Relaxed surfaces of Ga2Se5 (I4/m)

Miller indices refer to the conventional cell with roughly a = 7.3 Å, c = 6.3 Å. A slab's termination, or an adsorbate's site, needn't be the most stable one. Unless it was free, the lattice is the bulk crystal's, which may come from another functional.

A (110) slab (12 Ga and 30 Se atoms), relaxed in r2SCAN:
42
Lattice="6.4553 0 0 0 10.483 0 0 0 29.6645" pbc="T T F"
Se 0 10.448 7.502
Se 3.228 2.585 7.716
Se 0 8.118 7.824
Se 3.228 6.067 9.305
Ga 1.709 2.689 9.518
Ga 4.746 2.689 9.518
Se 0 4.422 9.626
Se 0 0.832 9.702
Ga 1.698 7.815 9.679
Ga 4.758 7.815 9.679
Se 3.228 9.707 9.689
Se 3.228 2.604 11.43
Se 0 7.778 11.417
Se 3.228 0.061 12.196
Se 0 5.246 12.23
Se 0 2.687 13.011
Se 3.228 7.957 13.013
Se 0 6.044 14.736
Se 3.228 0.803 14.772
Ga 1.619 2.621 14.832
Ga 4.836 2.621 14.832
Ga 1.629 7.862 14.832
Ga 4.827 7.862 14.832
Se 3.228 4.438 14.893
Se 0 9.681 14.928
Se 0 2.555 16.653
Se 3.228 7.767 16.651
Se 0 10.478 17.434
Se 3.228 5.181 17.468
Se 3.228 2.638 18.234
Se 0 7.946 18.248
Se 0 0.819 20.038
Se 0 4.41 19.963
Se 3.228 6.018 19.976
Ga 1.698 7.91 19.986
Ga 4.758 7.91 19.986
Ga 1.709 2.552 20.147
Ga 4.746 2.552 20.147
Se 3.228 9.657 20.36
Se 0 7.607 21.841
Se 3.228 2.657 21.948
Se 0 5.277 22.163

A (110) slab (6 Ga and 15 Se atoms), relaxed in r2SCAN with the first 9 atoms held:
21
Lattice="6.1556 0 0 -2.7707 5.4967 0 0 0 28.8639" pbc="T T F"
Se -0.477 4.084 11.411
Se 1.692 2.748 12.211
Se 3.862 1.412 13.012
Ga 3.078 0 14.832
Ga -1.385 2.748 14.832
Se 1.011 3.168 14.76
Se -2.089 5.077 14.905
Se 3.986 1.336 16.652
Se 0 0 17.453
Se -2.436 5.291 7.228
Se -0.51 4.104 7.752
Se 2.427 2.296 9.505
Ga 3.143 0.002 9.657
Se 5.536 0.382 9.718
Ga 4.798 2.689 9.657
Se -0.638 4.184 18.212
Se 5.5 0.404 19.912
Ga -1.382 2.763 20.095
Ga 0.296 5.487 20.095
Se 2.438 2.289 20.207
Se -0.233 3.934 21.827

A (100) slab (8 Ga and 20 Se atoms), relaxed in r2SCAN:
28
Lattice="6.4553 0 0 0 7.4126 0 0 0 27.7357" pbc="T T F"
Se 0 1.144 6.796
Se 3.228 6.019 7.107
Ga 1.582 0.099 8.195
Ga 4.874 0.099 8.195
Se 3.228 3.927 8.555
Se 3.228 1.274 9.525
Se 0 6.2 9.605
Se 0 2.365 10.688
Se 3.228 4.95 10.699
Se 0 7.359 11.803
Ga 1.592 3.605 12.036
Ga 4.863 3.605 12.036
Se 0 5.036 13.192
Se 3.228 2.421 13.315
Se 0 1.285 14.421
Se 3.228 6.083 14.543
Ga 1.635 0.101 15.7
Ga 4.82 0.101 15.7
Se 3.228 3.76 15.933
Se 3.228 1.341 17.048
Se 0 6.169 17.037
Se 3.228 4.919 18.131
Se 0 2.432 18.211
Se 0 7.192 19.181
Ga 1.646 3.607 19.54
Ga 4.809 3.607 19.54
Se 0 5.1 20.628
Se 3.228 2.562 20.94

A (121) slab (8 Ga and 20 Se atoms), relaxed in r2SCAN:
28
Lattice="6.1556 0 0 1.0783 9.7701 0 0 0 24.2611" pbc="T T F"
Se 3.896 6.246 7.132
Se 3.972 2.115 7.531
Se 6.669 8.748 7.582
Se 1.313 0.418 7.857
Ga 1.817 6.851 7.964
Ga 3.294 4.258 8.283
Se 0.813 4.678 8.334
Ga 4.701 1.859 9.76
Se 0.995 1.443 10.005
Se 6.136 5.41 10.639
Se 4.04 4.048 10.654
Se 2.209 7.21 10.653
Se 5.107 9.768 11.151
Ga 1.267 9.292 11.369
Ga 3.196 7.087 12.892
Se 5.512 6.611 13.11
Se 3.404 1.199 13.622
Se 5.5 2.561 13.607
Se 2.254 9.169 13.608
Se 2.39 5.166 14.256
Ga 4.839 4.75 14.502
Se 2.572 1.932 15.927
Ga 6.247 2.351 15.978
Ga 2.646 9.528 16.297
Se 2.071 6.191 16.404
Se 5.568 4.494 16.73
Se 3.949 7.631 16.679
Se 5.644 0.363 17.13

A (211) slab (16 Ga and 40 Se atoms), relaxed in r2SCAN:
56
Lattice="9.8294 0 0 1.3506 12.2368 0 0 0 25.7356" pbc="T T F"
Se 0.655 0.003 7.52
Se 3.779 3.353 7.907
Se 4.635 9.446 7.991
Se 7.256 11.985 8.238
Se 9.596 3.989 8.319
Se 10.542 10.425 8.295
Se 6.652 5.874 8.404
Ga 4.257 1.261 8.847
Se 2.501 6.652 8.873
Ga 4.78 7.179 8.86
Ga 1.75 3.08 9.165
Ga 2.537 8.996 9.207
Se 1.94 0.543 9.453
Se 6.424 10.249 9.647
Se 5.883 4.174 9.882
Ga 9.503 4.849 10.514
Ga 10.248 11.042 10.76
Se 8.738 1.216 10.911
Se 9.471 7.266 10.902
Se 4.671 1.659 11.37
Se 5.399 7.858 11.366
Se 1.653 3.789 11.523
Se 2.353 9.816 11.48
Se 7.44 4.399 11.812
Se 8.173 10.486 11.809
Ga 6.713 0.624 12.115
Ga 7.424 6.834 12.073
Se 0.676 1.745 12.813
Se 1.35 7.63 12.922
Ga 5.142 8.751 13.621
Ga 4.431 2.541 13.662
Se 4.415 4.976 13.924
Se 5.033 11.126 13.927
Se 10.202 5.586 14.213
Se 10.853 11.796 14.256
Se 6.456 1.516 14.37
Se 7.184 7.715 14.366
Se 2.384 2.109 14.833
Se 3.118 8.159 14.825
Ga 2.958 10.57 14.975
Ga 2.352 4.525 15.222
Se 5.972 5.2 15.853
Se 6.782 11.362 16.089
Se 9.915 8.831 16.283
Ga 9.319 0.378 16.528
Ga 10.105 6.295 16.571
Ga 7.076 2.196 16.875
Se 9.354 2.722 16.863
Ga 7.598 8.114 16.889
Se 5.204 3.5 17.332
Se 2.26 5.386 17.417
Se 2.664 11.186 17.441
Se 5.949 9.627 17.498
Se 8.571 12.165 17.744
Se 8.076 6.022 17.829
Se 1.371 9.372 18.216
